Relaxed structures: In0.25Ga0.75As/Al0.125Ga0.875As0.9375P0.0625 on GaAs(001)

Each layer is strained to the substrate's lattice, and an alloy is one quasirandom cell.

A superlattice of the two layers (Al3As47Ga38In7P), relaxed in r2SCAN:
96
Lattice="7.9917 0 0 0 7.9917 0 0 0 34.4788" pbc="T T T"
Ga 4.045 0.003 0.734
Ga 4.034 3.993 0.731
Ga 7.945 3.999 0.701
In 7.947 7.989 0.715
As 1.984 4 2.035
As 2.091 7.99 2.129
As 5.996 3.988 2.222
As 5.91 0.01 2.313
In 2.005 2.025 3.696
Ga 5.978 2.017 3.717
In 2.006 5.969 3.7
Ga 5.978 5.976 3.675
As 4.079 2.01 5.238
As 7.902 1.999 5.222
As 4.103 5.981 5.206
As 7.879 5.992 5.188
Ga 4.043 4.011 6.615
Ga 7.938 4.011 6.617
Ga 4.045 7.975 6.615
Ga 7.94 7.975 6.616
As 2.008 4.081 7.945
As 1.999 7.902 7.964
As 5.992 0.001 8.095
As 5.977 3.996 8.077
In 2.022 2.007 9.492
Ga 5.979 2.011 9.49
Ga 2.022 5.978 9.471
Ga 5.983 5.982 9.484
As 7.986 5.91 10.852
As 4.019 5.993 10.938
As 4.11 1.991 11.032
As 7.887 2.086 10.95
Ga 4.049 4.013 12.398
Ga 7.931 4.023 12.391
Ga 4.064 7.967 12.41
In 7.935 7.966 12.415
As 1.992 3.999 13.693
As 2.102 7.989 13.797
As 5.99 4.022 13.917
As 5.903 7.973 14.02
In 2.013 2.028 15.359
Ga 5.971 2.024 15.375
In 2.014 5.964 15.365
Ga 5.969 5.972 15.412
As 4.082 2.023 16.91
As 7.899 2.003 16.868
As 4.073 5.971 16.923
As 7.907 5.989 16.879
Ga 4.028 0.002 18.289
Ga 7.952 0.001 18.276
Ga 4.03 3.995 18.334
Ga 7.952 3.996 18.286
As 1.99 0.002 19.66
As 5.996 0.001 19.735
As 1.984 3.994 19.675
As 6.004 3.995 19.754
Ga 1.993 1.996 21.089
Al 5.999 1.995 21.137
Ga 1.989 5.996 21.089
Ga 6.002 5.996 21.141
As 0.01 1.994 22.523
As 3.985 1.996 22.511
As 0.013 5.999 22.543
As 3.982 5.996 22.514
Al 0.008 0.013 23.942
Ga 3.988 0.001 23.925
Ga 0.007 3.985 23.94
Ga 3.988 3.995 23.92
As 2.003 0.01 25.342
As 5.988 0.011 25.332
As 2.007 3.987 25.345
As 5.984 3.986 25.336
Ga 2 5.997 26.727
Ga 5.992 5.997 26.727
Ga 2.043 1.995 26.769
Ga 5.948 1.996 26.768
As 0.003 1.996 28.137
P 3.992 1.99 28.124
As 0.004 5.996 28.135
As 3.992 6 28.123
Ga 0.006 0 29.547
Ga 3.99 0.044 29.499
Ga 0.006 3.996 29.541
Ga 3.989 3.95 29.463
As 5.98 0.009 30.924
As 2.032 3.989 30.92
As 5.96 3.984 30.886
As 2.013 0.008 30.955
Al 5.976 2.014 32.314
Ga 5.961 5.975 32.293
Ga 2.025 2.016 32.363
Ga 2.038 5.978 32.35
As 7.97 2.089 33.686
As 7.968 5.906 33.67
As 4.029 1.998 33.787
As 4.031 5.994 33.791
